Relaxed crystal structures

TaRhSn (F-43m), relaxed in r2SCAN:
{"group": "F-43m", "cell": {"a": 6.155}, "sites": [["Ta", "4a", 0, 0, 0], ["Rh", "4c", 0.25, 0.25, 0.25], ["Sn", "4b", 0.5, 0.5, 0.5]]}

LiGaSn (F-43m), relaxed in r2SCAN:
{"group": "F-43m", "cell": {"a": 6.327}, "sites": [["Li", "4a", 0, 0, 0], ["Ga", "4c", 0.25, 0.25, 0.25], ["Sn", "4b", 0.5, 0.5, 0.5]]}

ZrRhAs (F-43m), relaxed in r2SCAN:
{"group": "F-43m", "cell": {"a": 6.072}, "sites": [["Zr", "4a", 0, 0, 0], ["Rh", "4c", 0.25, 0.25, 0.25], ["As", "4b", 0.5, 0.5, 0.5]]}

ThNiSn (F-43m), relaxed in r2SCAN:
{"group": "F-43m", "cell": {"a": 6.561}, "sites": [["Th", "4a", 0, 0, 0], ["Ni", "4c", 0.25, 0.25, 0.25], ["Sn", "4b", 0.5, 0.5, 0.5]]}

ZrRuTe (F-43m), relaxed in r2SCAN:
{"group": "F-43m", "cell": {"a": 6.292}, "sites": [["Zr", "4a", 0, 0, 0], ["Ru", "4c", 0.25, 0.25, 0.25], ["Te", "4b", 0.5, 0.5, 0.5]]}
